Relaxed structures: R-3m RbNdSe2(10-14) on Fm-3m GeTe(110)

2 cells of RbNdSe2(10-14) on 3 of GeTe(110), with [1-210] along [1-10]; the film is strained by −3.2% and −4.9% in the plane and +2.0% along its normal. The learned potential PET-MAD placed the film on the substrate, for up to three pairs of terminations. DFT then relaxed up to 6 Å on each side of the interface, with the rest of the substrate held and the rest of the film rigid, and the same atoms of each slab alone.

The interface (33 Ge, 12 Nd, 12 Rb, 24 Se and 33 Te atoms), relaxed in r2SCAN+rVV10:
114
Lattice="4.2036 0 0 0 17.8342 0 0 0 56" pbc="T T F"
Te 0.003 2.885 7.497
Te 0.003 8.83 7.497
Te 0.003 14.774 7.497
Ge 0.003 0.172 7.79
Ge 0.003 6.117 7.79
Ge 0.003 12.061 7.79
Ge 2.106 3.04 9.384
Ge 2.106 8.985 9.384
Ge 2.106 14.929 9.384
Te 2.105 5.878 9.627
Te 2.105 11.822 9.627
Te 2.105 17.767 9.627
Te 0 2.919 11.827
Te 0 8.864 11.827
Te 0 14.808 11.827
Ge 0.002 0.193 11.91
Ge 0.002 6.138 11.91
Ge 0.002 12.082 11.91
Te 2.102 0 13.863
Ge 2.102 2.972 13.863
Te 2.102 5.945 13.863
Ge 2.102 8.917 13.863
Te 2.102 11.889 13.863
Ge 2.102 14.862 13.863
Ge 0 0 15.965
Te 0 2.972 15.965
Ge 0 5.945 15.965
Te 0 8.917 15.965
Ge 0 11.889 15.965
Te 0 14.862 15.965
Te 2.102 0 18.067
Ge 2.102 2.972 18.067
Te 2.102 5.945 18.067
Ge 2.102 8.917 18.067
Te 2.102 11.889 18.067
Ge 2.102 14.862 18.067
Ge 0 0 20.168
Te 0 2.972 20.168
Ge 0 5.945 20.168
Te 0 8.917 20.168
Ge 0 11.889 20.168
Te 0 14.862 20.168
Te 2.102 0 22.27
Ge 2.102 2.972 22.27
Te 2.102 5.945 22.27
Ge 2.102 8.917 22.27
Te 2.102 11.889 22.27
Ge 2.102 14.862 22.27
Ge 0.004 0.224 24.197
Ge 0.004 6.147 24.236
Te 4.197 2.941 24.317
Te 4.194 8.865 24.313
Ge 0.105 12.076 24.361
Te 0.008 14.822 24.358
Te 2.139 11.861 26.534
Te 2.113 17.779 26.469
Ge 2.102 9.058 26.589
Ge 2.103 3.063 26.676
Te 2.102 5.908 26.66
Ge 2.153 14.887 26.652
Ge 0.012 0.197 28.27
Te 4.194 2.893 28.527
Ge 0.005 6.245 28.502
Te 4.19 8.91 28.469
Ge 0.236 12.062 28.612
Te 0.034 14.812 28.576
Se 1.968 12.018 30.861
Rb 4.111 0.514 31.734
Se 2.023 2.978 31.738
Nd 4.125 4.884 31.806
Nd 4.089 13.926 31.751
Rb 4.095 9.509 31.896
Se 2.018 6.96 31.967
Se 1.994 15.867 32.047
Se 4.114 13.677 34.652
Se 4.123 4.845 34.756
Nd 2.02 6.821 34.943
Rb 2.019 2.372 35.041
Nd 2.013 15.721 34.993
Rb 2.015 11.263 35.086
Se 4.117 17.7 35.249
Se 4.121 8.839 35.261
Se 2.02 6.626 37.964
Se 2.02 15.543 37.964
Rb 4.12 4.216 38.222
Nd 4.119 8.672 38.222
Rb 4.12 13.133 38.222
Nd 4.119 17.589 38.222
Se 2.015 1.804 38.481
Se 2.015 10.722 38.481
Se 4.122 8.539 41.205
Se 4.122 17.456 41.205
Nd 2.018 1.668 41.463
Rb 2.018 6.129 41.463
Nd 2.018 10.585 41.463
Rb 2.018 15.046 41.463
Se 4.117 3.717 41.722
Se 4.117 12.634 41.722
Se 2.016 1.63 44.501
Se 2.016 10.547 44.501
Nd 4.117 3.625 44.757
Rb 4.118 8.144 44.806
Nd 4.117 12.542 44.757
Rb 4.118 17.061 44.806
Se 2.013 5.688 44.922
Se 2.013 14.605 44.922
Se 4.118 3.679 47.781
Nd 2.014 5.751 47.843
Se 4.118 12.596 47.781
Nd 2.014 14.668 47.843
Se 4.115 7.655 48.302
Se 4.115 16.572 48.302
Rb 2.018 1.24 48.399
Rb 2.018 10.157 48.399

The strained slab of R-3m RbNdSe2(10-14) alone (12 Nd, 12 Rb and 24 Se atoms), relaxed in r2SCAN+rVV10:
48
Lattice="4.2036 0 0 0 17.8342 0 0 0 30.24" pbc="T T F"
Rb 4.154 0.37 6.631
Rb 4.154 9.288 6.639
Se 2.052 2.908 6.745
Se 2.052 11.827 6.745
Nd 4.154 4.774 7.278
Se 2.052 6.821 7.281
Nd 4.154 13.692 7.278
Se 2.052 15.74 7.281
Se 4.154 4.814 10.128
Se 4.154 13.732 10.128
Rb 2.052 2.329 10.215
Rb 2.052 11.247 10.217
Nd 2.052 6.863 10.267
Nd 2.052 15.781 10.267
Se 4.154 8.828 10.513
Se 4.154 17.745 10.514
Se 2.054 6.716 13.25
Se 2.054 15.633 13.25
Rb 4.153 4.306 13.508
Nd 4.153 8.762 13.508
Rb 4.153 13.223 13.508
Nd 4.153 17.68 13.508
Se 2.049 1.895 13.767
Se 2.049 10.812 13.767
Se 4.155 8.63 16.491
Se 4.155 17.547 16.491
Nd 2.051 1.758 16.749
Rb 2.051 6.219 16.748
Nd 2.051 10.675 16.749
Rb 2.051 15.136 16.748
Se 4.151 3.808 17.008
Se 4.151 12.725 17.008
Se 2.05 1.72 19.786
Se 2.05 10.637 19.786
Nd 4.151 3.716 20.043
Nd 4.151 12.633 20.043
Rb 4.151 8.235 20.091
Rb 4.151 17.152 20.091
Se 2.046 5.778 20.208
Se 2.046 14.695 20.208
Se 4.152 3.77 23.067
Nd 2.048 5.841 23.129
Se 4.152 12.687 23.067
Nd 2.048 14.758 23.129
Se 4.149 7.745 23.588
Se 4.149 16.662 23.588
Rb 2.051 1.33 23.685
Rb 2.051 10.247 23.685
